Relaxed surfaces of CaTlSi5Al3O16 (P-1)

Miller indices refer to the conventional cell with roughly a = 10.4 Å, b = 5.2 Å, c = 15.4 Å, alpha = 89.8°, beta = 90.1°, gamma = 120.0°. A slab's termination, or an adsorbate's site, needn't be the most stable one. Unless it was free, the lattice is the bulk crystal's, which may come from another functional.

A (001) slab (6 Al, 2 Ca, 32 O, 10 Si and 2 Tl atoms), relaxed in r2SCAN+rVV10:
52
Lattice="5.1784 0 0 0.0001 8.984 0 0 0 30.3175" pbc="T T F"
Tl 1.208 6.525 7.802
O 4.991 4.116 9.236
O 2.277 4.829 9.293
O 4.236 6.799 9.258
O 5.086 0.281 9.363
O 1.683 2.23 9.385
O 2.458 8.713 9.372
Si 1.339 0.77 9.943
Si 1.231 3.727 9.865
Al 3.852 5.207 9.921
Si 3.937 8.247 9.905
O 1.239 3.733 11.461
O 3.93 8.236 11.487
O 1.325 0.725 11.564
O 3.865 5.268 11.639
Al 1.28 3.756 13.144
Si 1.308 0.752 13.175
Si 3.873 5.24 13.215
Al 3.898 8.221 13.175
O 4.965 0.542 13.749
O 1.886 2.179 13.727
O 4.823 4.024 13.795
O 2.345 5.023 13.797
O 4.449 6.666 13.825
O 2.246 8.522 13.757
Ca 3.88 2.27 15.146
Ca 1.298 6.714 15.172
O 0.729 2.318 16.492
O 2.834 3.961 16.52
O 0.356 4.96 16.523
O 2.933 0.462 16.561
O 3.292 6.805 16.59
O 0.214 8.442 16.568
Al 1.28 0.763 17.143
Si 1.306 3.744 17.102
Si 3.87 8.232 17.142
Al 3.898 5.228 17.173
O 1.314 3.716 18.678
O 1.249 0.748 18.831
O 3.853 8.259 18.753
O 3.94 5.251 18.857
Si 1.242 0.737 20.412
Al 1.327 3.776 20.397
Si 3.839 8.214 20.375
Si 3.948 5.257 20.452
O 2.72 0.271 20.945
O 3.496 6.754 20.933
O 2.901 4.155 21.025
O 0.092 8.703 20.954
O 0.943 2.185 21.06
O 0.187 4.868 21.082
Tl 3.97 2.459 22.516

A (10-1) slab (12 Al, 4 Ca, 64 O, 20 Si and 4 Tl atoms), relaxed in r2SCAN+rVV10:
104
Lattice="5.1784 0 0 -0.0222 17.8123 0 0 0 29.9293" pbc="T T F"
O 3.045 10.767 7.724
O 2.45 1.207 7.888
O 3.94 4.004 8.01
O 1.301 13.425 8.242
Al 3.616 2.405 8.442
Al 1.831 11.82 8.447
O 4.495 6.637 8.576
Tl 1.445 7.794 8.662
O 0.437 10.87 8.84
O 0.435 15.876 8.826
O 4.993 1.423 8.938
Si 4.039 10.774 8.995
Si 1.409 1.301 9.132
Si 4.193 5.2 9.092
Ca 3.746 16.814 9.341
Si 1.113 14.56 9.372
O 2.13 2.722 9.743
O 3.276 12.097 9.722
O 3.697 9.528 9.984
O 2.635 14.816 10.042
O 1.825 0.118 10.132
O 0.208 4.568 10.073
O 2.838 5.186 10.094
Si 1.682 4.153 10.517
Al 3.692 13.542 10.651
O 0.227 13.949 10.676
Si 3.925 9.227 11.549
O 4.676 16.966 11.561
O 0.152 8.444 11.694
Al 1.119 17.662 11.717
O 1.661 3.938 12.115
O 2.745 8.248 12.058
O 3.248 13.187 12.336
O 1.128 1.402 12.387
O 3.926 10.623 12.38
O 2.19 16.495 12.509
Si 1.316 8.394 12.84
Ca 1.179 14.424 12.949
Si 3.741 16.878 12.908
Tl 3.96 5.56 13.081
Si 1.179 2.772 13.19
Si 3.886 11.989 13.248
O 1.304 9.762 13.638
O 3.798 0.44 13.685
O 1.083 7.086 13.74
O 0.233 12.377 13.708
O 4.912 3.116 13.812
O 4.372 15.621 13.77
O 2.243 2.765 14.392
Al 3.779 1.965 14.49
Al 1.317 11.211 14.509
O 2.972 11.84 14.59
O 2.162 14.735 15.339
Al 1.377 6.798 15.439
Al 3.817 15.364 15.421
O 2.913 5.998 15.537
O 0.245 5.647 16.117
O 4.073 1.677 16.19
O 1.359 8.323 16.244
O 0.763 10.954 16.16
O 4.901 14.199 16.222
O 3.83 16.813 16.291
Si 3.977 5.991 16.739
Si 1.248 14.586 16.681
Tl 1.196 3.203 16.848
Si 1.393 9.697 17.021
Ca 3.956 12.151 16.98
Si 3.84 0.369 17.089
O 2.944 10.081 17.42
O 4.029 7.361 17.542
O 1.208 15.952 17.55
O 1.887 13.388 17.593
O 3.495 4.825 17.814
O 2.411 0.515 17.872
O 5.004 0.319 18.235
Al 4.015 8.913 18.212
O 0.458 9.61 18.368
Si 1.209 17.349 18.381
O 4.908 12.626 19.254
Al 1.442 13.034 19.278
Si 3.474 4.61 19.413
O 2.318 3.577 19.836
O 3.331 8.645 19.797
O 4.949 4.195 19.856
O 2.499 11.76 19.888
O 1.437 17.048 19.945
O 3.026 6.041 20.186
O 1.858 14.479 20.207
Ca 1.388 9.761 20.588
Si 4.022 12.015 20.557
Si 0.964 3.563 20.837
Si 3.747 7.462 20.798
Si 1.096 15.801 20.934
O 0.163 7.34 20.991
O 4.699 10.7 21.103
O 4.697 15.705 21.089
Tl 3.712 0.969 21.267
O 0.661 2.126 21.353
Al 1.541 6.358 21.487
Al 3.304 14.755 21.482
O 3.834 13.151 21.687
O 1.216 4.759 21.919
O 2.707 7.556 22.042
O 2.089 15.808 22.205

A (2-11) slab (18 Al, 6 Ca, 96 O, 30 Si and 6 Tl atoms), relaxed in r2SCAN+rVV10 with the first 58 atoms held:
156
Lattice="10.3696 0 0 2.5859 16.0362 0 0 0 28.08" pbc="T T F"
Si 3.839 7.296 11.815
Ca 1.267 1.907 11.897
Ca 6.491 1.88 11.878
Al 9.108 7.367 11.891
Al 11.606 12.456 11.884
Si 6.505 12.527 11.96
O 2.418 7.988 12.114
O 7.554 8.122 12.132
O 3.311 0.532 12.222
O 8.477 0.557 12.196
O 3.871 5.745 12.272
O 9.057 5.712 12.374
O 4.973 8.14 12.6
Si 3.865 4.206 12.754
Si 9.07 4.191 12.788
O 10.269 8.308 12.772
O 2.34 3.739 13.117
O 7.546 3.661 13.156
Si 6.44 7.764 13.219
Si 1.325 7.823 13.331
O 6.251 12.378 13.548
O 11.157 12.288 13.553
O 6.435 6.246 13.675
O 1.314 6.29 13.759
Al 3.873 0.413 13.905
Al 9.067 0.382 13.865
O 5.536 1.048 14.002
O 0.327 1.085 13.96
Tl 9.171 10.482 13.993
O 4.809 4.002 14.078
O 10.017 3.964 14.12
Tl 3.759 10.604 14.087
Al 6.471 4.636 14.174
Al 1.278 4.668 14.215
O 11.616 14.796 14.321
O 6.496 14.839 14.405
O 6.679 8.707 14.532
O 1.773 8.798 14.527
Si 11.605 13.263 14.749
O 2.798 1.388 14.924
Si 6.49 13.322 14.861
O 8.004 1.311 14.963
Si 6.48 0.843 15.326
Si 1.274 0.858 15.292
O 2.662 12.778 15.308
O 7.957 12.946 15.48
O 3.873 15.374 15.706
O 9.059 15.341 15.808
O 1.867 4.492 15.884
O 7.034 4.517 15.858
O 5.376 12.964 15.948
O 10.512 13.098 15.966
Si 6.425 8.558 16.12
Ca 9.077 3.142 16.183
Ca 3.853 3.17 16.202
Al 11.694 8.63 16.196
Al 3.823 13.718 16.189
Si 9.091 13.79 16.265
O 7.025 3.394 7.593
O 1.748 3.484 7.673
O 8.378 6.279 7.72
O 2.949 6.151 7.782
Ca 9.014 0.637 7.959
O 1.058 0.623 8.132
O 6.647 0.656 8.13
Al 7.16 5.069 8.181
Si 1.925 4.981 8.337
Si 6.4 2.229 8.547
Si 1.177 2.191 8.582
O 5.549 5.636 8.598
O 10.851 5.533 8.739
O 9.967 2.539 8.843
O 4.866 2.509 8.876
Si 4.085 6.07 9.018
Si 9.323 6.152 9.041
O 3.739 11.048 9.112
O 8.446 11.109 9.078
Tl 6.639 9.739 9.361
Tl 1.693 9.909 9.473
Al 4.041 15.363 9.545
Al 9.135 15.382 9.511
O 3.113 4.735 9.589
O 8.373 4.854 9.608
O 8.839 13.711 9.593
O 3.777 13.68 9.713
O 10.889 15.647 9.736
O 5.695 15.78 9.74
O 2.11 2.365 9.903
O 7.366 2.382 9.906
Al 3.719 3.068 9.978
Al 8.887 3.247 10.017
O 9.427 7.28 10.134
O 4.027 7.201 10.162
Si 8.931 12.155 10.158
Si 3.875 12.12 10.272
O 5.512 0.109 10.744
O 0.3 0.157 10.676
O 10.42 11.868 10.76
O 5.335 11.882 11.07
Si 6.566 15.603 11.065
Si 11.782 15.58 11.105
O 2.784 11.781 11.459
O 7.958 11.974 11.539
O 4.433 3.244 11.557
O 9.653 3.231 11.579
O 6.548 14.125 11.649
O 11.86 14.145 11.676
O 11.439 6.941 16.404
O 6.382 6.96 16.431
O 0.692 1.818 16.501
O 5.912 1.805 16.523
O 4.972 9.112 16.541
O 10.147 9.304 16.621
Si 1.149 5.506 16.975
Si 6.364 5.483 17.015
O 7.596 9.203 17.01
O 4.833 4.941 17.335
O 2.51 9.218 17.319
O 10.044 4.892 17.404
Si 9.056 8.965 17.808
Si 3.999 8.931 17.922
O 3.503 13.806 17.946
O 8.903 13.885 17.918
Al 1.457 1.802 18.063
Al 6.626 1.981 18.102
O 2.978 2.667 18.174
O 8.235 2.685 18.177
O 7.235 5.306 18.34
O 2.041 5.439 18.344
O 9.154 7.405 18.367
O 1.971 0.196 18.472
O 7.232 0.314 18.491
Al 8.889 5.723 18.535
O 4.091 7.374 18.487
Al 3.796 5.704 18.569
Tl 11.237 11.176 18.607
Tl 6.291 11.347 18.719
O 4.484 9.976 19.002
O 9.191 10.037 18.968
Si 3.607 14.934 19.039
Si 8.845 15.015 19.062
O 5.479 2.54 19.204
O 10.747 2.511 19.237
O 12.449 15.553 19.341
Si 3.945 2.82 19.533
Si 9.167 2.858 19.498
O 7.381 15.45 19.482
Si 8.42 0.069 19.743
O 9.287 4.427 19.948
Al 5.77 16.017 19.899
O 3.697 4.393 19.95
Ca 1.331 4.413 20.121
O 9.981 14.935 20.298
O 8.596 1.565 20.406
O 4.552 14.807 20.36
O 3.319 1.655 20.487

A (-111) slab (18 Al, 6 Ca, 96 O, 30 Si and 6 Tl atoms), relaxed in r2SCAN+rVV10 with the first 74 atoms held:
156
Lattice="8.984 0 0 -0.013 16.2293 0 0 0 30.7545" pbc="T T F"
O 8.51 14.186 12.157
Si 3.743 1.434 12.331
Al 0.764 1.48 12.308
O 5.014 14.197 12.255
O 8.713 5.47 12.377
Al 5.212 10.036 12.42
Si 8.215 9.988 12.542
O 4.925 5.503 12.56
O 6.779 9.289 12.583
O 0.746 3.091 12.805
O 3.716 2.921 12.851
O 8.225 11.493 13.039
O 5.255 11.663 12.993
Si 0.756 4.596 13.302
O 2.192 5.295 13.262
O 4.046 9.081 13.284
Al 3.759 4.548 13.424
O 0.258 9.114 13.468
Al 8.207 13.104 13.536
Si 5.228 13.15 13.513
O 3.957 0.387 13.589
O 0.461 0.398 13.687
O 6.802 0.305 14.042
Ca 2.256 14.986 14.145
Tl 6.602 6.925 14.161
O 6.65 13.546 14.262
O 4.011 13.401 14.599
O 0.527 13.317 14.731
Si 8.231 0.645 14.761
Al 5.225 0.664 14.804
O 0.201 4.646 14.839
Si 3.725 9.187 14.855
Si 0.747 9.219 15.006
O 4.211 4.679 15.094
O 2.218 8.577 15.099
O 8.252 2.18 15.251
O 5.247 2.25 15.373
O 3.724 10.689 15.382
O 0.719 10.758 15.503
Si 8.224 3.719 15.749
O 6.753 4.362 15.656
O 4.76 8.26 15.66
Si 5.246 3.752 15.9
O 8.77 8.293 15.916
Si 0.74 12.294 15.994
Al 3.746 12.275 15.951
O 8.431 15.851 16.023
O 4.947 15.767 16.156
O 2.308 15.622 16.493
Tl 2.369 6.014 16.593
Ca 6.702 14.182 16.61
O 2.169 12.634 16.712
O 8.51 12.541 17.067
O 5.014 12.552 17.165
Si 3.73 16.018 17.241
Al 0.751 16.064 17.218
O 8.713 3.825 17.287
Al 5.212 8.391 17.33
O 4.925 3.858 17.471
O 6.779 7.644 17.493
Si 8.215 8.343 17.453
O 0.746 1.446 17.715
O 3.716 1.276 17.761
O 8.225 9.847 17.95
O 5.255 10.017 17.904
Si 0.756 2.95 18.212
O 2.192 3.649 18.172
O 4.046 7.436 18.194
Al 3.759 2.902 18.334
O 0.259 7.469 18.378
Si 5.228 11.505 18.423
Al 8.207 11.459 18.447
O 3.944 14.971 18.499
O 0.448 14.982 18.598
O 4.964 14.443 7.903
O 8.557 14.152 8.039
O 4.398 11.223 8.216
O 8.917 11.271 8.446
Al 5.106 12.81 8.543
O 4.552 1.01 8.64
Si 8.246 12.75 8.738
O 0.066 1.127 8.756
Si 5.076 15.706 8.926
Al 8.349 15.695 8.939
O 6.729 12.594 9.128
Tl 6.813 7.762 9.176
O 6.821 2.338 9.282
Ca 2.312 0.652 9.381
O 6.644 15.702 9.493
Si 3.828 10.991 9.716
Si 8.292 2.21 9.831
Al 5.218 2.32 9.845
O 8.554 6.303 9.843
O 2.207 10.704 9.808
Si 0.646 10.974 9.905
O 3.905 15.311 10.032
O 4.989 6.49 10.145
O 4.038 12.628 10.093
O 0.702 15.25 10.077
O 0.032 3.626 10.153
O 0.343 12.678 10.227
O 4.47 3.824 10.26
O 4.604 10.078 10.748
Si 8.31 5.076 10.788
O 6.778 4.585 10.963
Si 5.246 5.135 10.95
O 8.865 10.082 10.98
Al 3.744 13.986 11.11
Si 0.733 14.051 11.127
O 8.379 1.26 11.209
O 4.998 1.249 11.299
Tl 2.86 7.358 11.285
O 2.319 1 11.615
Ca 6.665 15.957 11.842
O 2.157 13.923 11.875
Ca 2.293 13.211 18.912
O 6.801 15.245 18.879
O 6.652 11.938 19.14
Tl 6.111 5.581 19.469
O 0.592 11.678 19.546
O 3.973 11.69 19.455
Si 8.225 15.117 19.627
Al 5.214 15.181 19.645
O 0.106 2.856 19.775
Si 3.725 7.804 19.804
O 2.193 8.354 19.791
O 4.367 2.86 20.007
Si 0.661 7.863 19.967
O 8.628 0.26 20.527
O 4.501 9.115 20.494
O 3.982 6.448 20.61
O 8.939 9.313 20.601
O 4.933 0.311 20.662
O 5.053 13.856 20.723
O 8.256 13.918 20.678
Si 8.325 1.965 20.85
O 6.764 2.235 20.947
O 0.417 6.636 20.911
Al 3.753 10.619 20.909
Si 0.679 10.728 20.923
Si 5.143 1.948 21.038
O 2.314 13.465 21.262
Ca 6.659 12.287 21.374
O 2.15 10.601 21.473
O 2.242 0.344 21.626
Tl 2.158 5.177 21.579
Al 0.609 13.473 21.816
Si 3.882 13.462 21.829
Si 0.725 0.189 22.016
O 8.905 11.811 21.999
O 4.419 11.928 22.114
Al 3.865 0.129 22.211
O 0.054 1.668 22.309
O 4.573 1.716 22.539
O 0.401 15.016 22.716
O 3.994 14.725 22.852

A (-111) slab (30 Al, 10 Ca, 160 O, 50 Si and 10 Tl atoms), relaxed in r2SCAN+rVV10 with the first 74 atoms held:
260
Lattice="8.984 0 0 -0.013 16.2293 0 0 0 40.5748" pbc="T T F"
O 8.51 12.541 17.067
O 5.014 12.552 17.165
Si 3.73 16.018 17.241
Al 0.751 16.064 17.218
O 8.713 3.825 17.287
Al 5.212 8.391 17.33
O 4.925 3.858 17.471
O 6.779 7.644 17.493
Si 8.215 8.343 17.453
O 0.746 1.446 17.715
O 3.716 1.276 17.761
O 8.225 9.847 17.95
O 5.255 10.017 17.904
Si 0.756 2.95 18.212
O 2.192 3.649 18.172
O 4.046 7.436 18.194
Al 3.759 2.902 18.334
O 0.259 7.469 18.378
Si 5.228 11.505 18.423
Al 8.207 11.459 18.447
O 3.944 14.971 18.499
O 0.448 14.982 18.598
O 6.789 14.889 18.952
Tl 6.602 5.279 19.071
Ca 2.256 13.341 19.055
O 6.65 11.9 19.172
O 4.011 11.756 19.509
O 0.528 11.672 19.641
O 0.201 3.001 19.749
Al 5.212 15.248 19.714
Si 8.218 15.229 19.671
Si 3.725 7.542 19.765
Si 0.747 7.574 19.916
O 4.211 3.034 20.004
O 2.218 6.932 20.009
O 8.252 0.535 20.162
O 5.247 0.605 20.283
O 3.724 9.044 20.292
O 0.719 9.113 20.413
O 6.753 2.716 20.566
O 4.76 6.615 20.571
Si 8.225 2.074 20.659
Si 5.246 2.107 20.81
O 8.77 6.647 20.826
Si 0.74 10.649 20.904
Al 3.746 10.629 20.861
O 8.431 14.206 20.933
O 4.947 14.121 21.066
O 2.308 13.977 21.403
Tl 2.369 4.369 21.503
Ca 6.702 12.537 21.52
O 2.169 10.989 21.622
O 8.51 10.895 21.977
O 5.014 10.906 22.075
Al 0.752 14.419 22.128
O 8.713 2.179 22.197
Al 5.212 6.746 22.24
Si 3.73 14.372 22.151
O 4.925 2.212 22.381
O 6.779 5.999 22.403
Si 8.215 6.698 22.363
O 0.733 16.03 22.625
O 3.703 15.86 22.671
O 5.255 8.372 22.814
O 8.226 8.202 22.86
Si 0.756 1.305 23.122
O 2.192 2.004 23.082
O 4.046 5.791 23.104
Al 3.759 1.257 23.245
O 0.259 5.823 23.288
Si 5.228 9.86 23.334
Al 8.207 9.813 23.357
O 3.944 13.326 23.409
O 0.449 13.337 23.508
O 4.962 14.522 7.936
O 4.456 11.346 8.135
O 8.562 14.25 8.064
O 8.894 11.402 8.387
Al 5.136 12.904 8.558
O 4.531 1.003 8.706
O 0.087 1.131 8.835
Si 8.239 12.858 8.764
Tl 6.847 7.797 9.041
Si 5.081 15.724 9.013
Al 8.344 15.732 9.024
O 6.736 12.699 9.19
O 6.827 2.305 9.327
Ca 2.313 0.65 9.527
O 2.219 10.834 9.573
Si 3.828 11.067 9.596
O 6.643 15.73 9.588
O 8.552 6.292 9.709
Al 5.21 2.284 9.846
Si 0.68 11.074 9.799
Si 8.296 2.199 9.882
O 4.965 6.461 9.852
O 0.042 3.621 10.111
O 4.417 3.788 10.059
O 4.072 12.661 10.107
O 0.653 15.283 10.202
O 3.958 15.319 10.159
O 0.32 12.735 10.256
Si 8.298 5.062 10.643
O 4.492 10.038 10.592
Si 5.18 5.113 10.679
O 6.737 4.644 10.841
O 0.06 10.069 10.854
Tl 2.887 7.342 11.022
Al 3.784 13.969 11.22
Si 0.691 14.076 11.246
O 8.376 1.338 11.313
O 4.992 1.36 11.394
O 2.317 1.084 11.728
O 2.151 13.918 11.929
Ca 6.632 15.998 11.949
O 6.814 9.445 12.14
O 4.682 5.437 12.216
O 8.792 5.356 12.195
Al 5.181 10.057 12.206
Si 8.274 10.048 12.335
O 8.478 14.253 12.306
Al 0.744 1.539 12.442
O 5.042 14.221 12.405
Si 3.751 1.515 12.453
O 8.318 11.565 12.826
O 5.164 11.676 12.853
O 0.837 3.1 13.019
O 3.658 2.949 13.058
O 4.203 9.024 13.206
Si 0.752 4.659 13.303
Al 3.712 4.629 13.395
O 2.163 5.405 13.357
O 0.131 9.138 13.394
O 3.981 0.389 13.646
Si 5.224 13.081 13.575
Al 8.209 13.063 13.597
O 0.471 0.394 13.782
Tl 6.473 6.834 13.874
O 6.798 0.316 14.16
Ca 2.279 14.98 14.242
O 6.648 13.375 14.352
O 4.004 13.351 14.641
Si 8.238 0.678 14.84
O 0.117 4.766 14.821
Si 3.758 9.155 14.753
O 0.538 13.308 14.761
Al 5.218 0.713 14.876
O 2.207 8.618 14.915
Si 0.71 9.209 14.911
O 4.31 4.812 15.033
O 8.242 2.225 15.274
O 3.767 10.665 15.288
O 5.235 2.312 15.382
O 0.677 10.754 15.431
Si 8.223 3.781 15.747
O 6.754 4.422 15.69
O 4.724 8.236 15.656
Si 5.248 3.822 15.894
O 8.791 8.302 15.906
Al 3.745 12.204 15.969
Si 0.738 12.257 16.003
O 8.409 15.856 16.077
O 4.949 15.766 16.173
Tl 2.369 6.065 16.51
O 2.307 15.607 16.501
Ca 6.698 14.177 16.643
O 2.17 12.555 16.732
O 6.788 13.322 23.843
Ca 2.26 11.701 23.932
Tl 6.602 3.583 24.065
O 6.651 10.27 24.073
O 4.009 10.112 24.402
O 0.55 10.022 24.497
Si 8.22 13.62 24.572
Al 5.213 13.674 24.606
O 0.18 1.346 24.669
Si 3.724 5.826 24.681
Si 0.748 5.867 24.828
O 4.247 1.412 24.919
O 2.217 5.227 24.885
O 8.281 15.123 25.144
O 3.736 7.336 25.193
O 0.729 7.423 25.301
O 5.191 15.213 25.287
O 4.662 4.836 25.542
Si 8.261 0.439 25.663
O 6.764 1.031 25.66
Al 3.753 8.935 25.699
Si 0.733 8.97 25.735
Si 5.213 0.493 25.822
O 8.854 4.883 25.753
O 8.42 12.569 25.814
O 4.954 12.526 25.933
O 2.31 12.503 26.222
Ca 6.679 10.897 26.333
O 2.173 9.332 26.415
Tl 2.498 2.814 26.7
O 8.501 9.254 26.793
O 4.99 9.26 26.929
Al 0.749 12.814 26.978
Si 3.734 12.796 27
O 8.84 0.51 27.181
O 6.808 4.244 27.218
Al 5.259 5.019 27.18
Si 8.219 4.989 27.272
O 4.768 0.624 27.369
O 5.313 6.699 27.517
O 8.134 6.548 27.555
O 3.794 14.202 27.722
O 0.64 14.313 27.749
Si 5.22 8.133 28.121
Al 8.227 8.109 28.133
O 3.917 11.656 28.17
Si 0.684 15.829 28.24
O 0.48 11.624 28.268
O 2.157 0.203 28.435
O 4.289 4.211 28.359
O 0.179 4.292 28.379
Al 3.777 15.82 28.369
Ca 2.327 9.879 28.626
O 6.807 11.96 28.646
O 6.654 8.564 28.847
O 3.979 8.288 29.181
O 0.595 8.311 29.262
Si 8.267 11.802 29.328
Al 5.174 11.908 29.355
Tl 6.084 2.306 29.553
O 2.234 5.004 29.734
O 8.898 15.809 29.721
Si 3.792 4.535 29.896
Si 0.673 4.586 29.932
O 4.466 15.839 29.983
O 8.638 13.143 30.319
O 5 10.558 30.416
O 8.305 10.594 30.373
O 4.554 5.86 30.516
O 8.929 6.027 30.464
O 4.886 13.217 30.468
O 4.006 3.187 30.723
Si 0.675 7.45 30.692
Al 3.761 7.364 30.729
Si 8.278 14.803 30.776
O 0.419 3.356 30.866
Ca 6.658 8.998 31.048
O 2.315 10.147 30.986
Si 5.13 14.81 30.978
O 6.739 15.043 31.001
O 2.144 7.343 31.248
O 2.223 13.179 31.385
Tl 2.124 1.851 31.534
Al 0.614 10.145 31.551
Si 3.877 10.153 31.561
O 8.884 8.517 31.74
Si 0.72 13.02 31.811
O 4.441 8.645 31.868
Al 3.822 12.973 32.017
O 0.064 14.475 32.188
O 4.502 14.531 32.44
O 0.396 11.627 32.511
O 3.996 11.355 32.639

A (011) slab (18 Al, 6 Ca, 96 O, 30 Si and 6 Tl atoms), relaxed in r2SCAN+rVV10 with the first 68 atoms held:
156
Lattice="10.3695 0 0 2.5637 16.0255 0 0 0 28.7065" pbc="T T F"
O 7.371 6.888 11.818
O 7.767 12.912 11.84
O 2.534 12.9 11.943
Al 2.611 2.747 12.028
Al 7.751 2.761 12.048
O 4.233 2.039 12.137
O 9.42 2.128 12.136
Tl 10.241 8.701 12.147
Tl 5.278 8.577 12.251
Al 7.769 14.517 12.35
O 6.099 15.15 12.262
O 11.286 15.239 12.261
Al 2.538 14.531 12.371
O 2.615 4.378 12.455
O 7.752 4.366 12.559
O 8.148 10.39 12.58
O 2.835 10.442 12.806
Si 2.628 5.899 12.897
Si 7.74 5.889 13.021
O 1.524 1.825 13.092
O 6.702 1.788 13.107
Si 5.174 2.287 13.476
Si 10.373 2.319 13.452
O 9.258 6.263 13.53
O 4.002 6.386 13.551
O 5.14 3.799 13.92
O 10.402 3.87 13.893
O 1.427 6.143 13.979
O 3.137 14.65 14.045
O 8.336 14.706 14.024
O 6.734 6.158 14.246
Ca 7.756 0.013 14.346
Si 10.387 5.431 14.317
Al 7.769 10.583 14.262
Al 5.164 5.443 14.444
Si 2.546 10.595 14.39
Ca 5.177 16.013 14.36
O 6.199 9.868 14.461
O 4.597 1.32 14.683
O 9.796 1.375 14.661
O 11.506 9.883 14.727
O 2.532 12.156 14.813
O 7.793 12.226 14.786
O 8.931 9.639 15.156
O 3.675 9.762 15.177
Si 7.76 13.738 15.23
Si 2.561 13.706 15.254
O 6.231 14.238 15.599
O 11.409 14.2 15.614
Si 5.193 10.136 15.685
Si 10.306 10.126 15.81
O 10.098 5.583 15.901
O 4.785 5.636 16.126
O 5.181 11.659 16.148
Al 10.395 1.494 16.336
O 10.318 11.648 16.251
O 1.647 0.786 16.445
O 6.834 0.876 16.444
Al 5.165 1.508 16.357
Tl 7.655 7.449 16.455
Tl 2.692 7.324 16.559
O 3.513 13.897 16.57
O 8.7 13.987 16.569
Al 5.182 13.265 16.658
Al 10.322 13.279 16.679
O 10.399 3.125 16.764
O 5.166 3.114 16.867
O 5.562 9.137 16.888
O 10.014 5.828 7.559
O 4.773 5.817 7.773
Tl 7.332 10.455 7.845
O 6.47 2.993 7.902
O 1.4 3.511 8.069
Al 5.373 4.259 8.338
Al 10.244 4.279 8.38
O 5.513 11.637 8.449
O 9.046 3.047 8.689
Si 4.693 7.005 8.791
O 4.047 3.325 8.967
Si 9.93 6.56 9.007
Si 7.52 3.297 9.099
Si 2.478 3.673 9.239
O 8.617 7.411 9.313
O 3.361 7.679 9.272
O 6.902 4.908 9.372
O 11.232 7.478 9.429
O 5.954 7.502 9.536
O 2.567 5.278 9.624
O 8.453 0.18 9.819
O 5.774 15.983 9.793
O 10.042 5.209 9.934
Si 2.176 6.781 10.027
Si 5.128 11.868 9.961
Ca 5.03 1.131 10.105
Ca 10.353 1.187 10.134
Al 7.351 6.548 10.094
O 8.761 11.189 10.152
O 10.438 13.651 10.274
O 1.953 2.697 10.422
O 3.716 11.134 10.384
Al 10.244 12.008 10.396
O 7.065 2.555 10.454
O 5.114 13.415 10.46
Si 10.397 15.179 10.847
O 6.2 11.009 10.912
O 11.492 10.957 10.876
Si 5.176 14.996 10.881
O 3.629 15.435 11.311
O 8.821 15.481 11.282
Si 7.693 11.391 11.391
Si 2.575 11.395 11.484
O 2.31 6.924 11.627
O 10.624 9.101 17.079
Si 10.359 4.63 17.222
Si 5.241 4.634 17.316
O 4.112 0.545 17.425
O 9.304 0.59 17.396
Si 7.757 1.029 17.826
O 6.733 5.016 17.795
O 1.441 5.068 17.831
Si 2.537 0.847 17.859
O 7.82 2.61 18.246
Al 2.69 4.018 18.311
O 9.217 4.892 18.323
O 10.981 13.328 18.284
O 5.869 13.47 18.253
O 2.495 2.374 18.432
O 4.173 4.837 18.554
Al 5.582 9.478 18.613
Ca 2.58 14.839 18.572
Ca 7.904 14.895 18.601
Si 7.805 4.158 18.746
Si 10.757 9.244 18.68
O 2.891 10.816 18.772
O 7.159 0.043 18.913
O 4.481 15.846 18.887
O 10.366 10.747 19.083
O 6.979 8.523 19.171
O 1.702 8.547 19.278
O 6.031 11.117 19.335
O 9.572 8.347 19.435
O 4.316 8.615 19.394
Si 10.455 12.352 19.468
Si 5.413 12.729 19.608
Si 3.003 9.466 19.699
O 8.887 12.7 19.74
Si 8.241 9.021 19.915
O 3.888 12.979 20.018
O 7.421 4.388 20.257
Al 2.689 11.746 20.326
Al 7.56 11.766 20.368
O 11.533 12.514 20.637
O 6.463 13.032 20.804
Tl 5.601 5.571 20.861
O 8.16 10.209 20.934
O 2.919 10.198 21.148
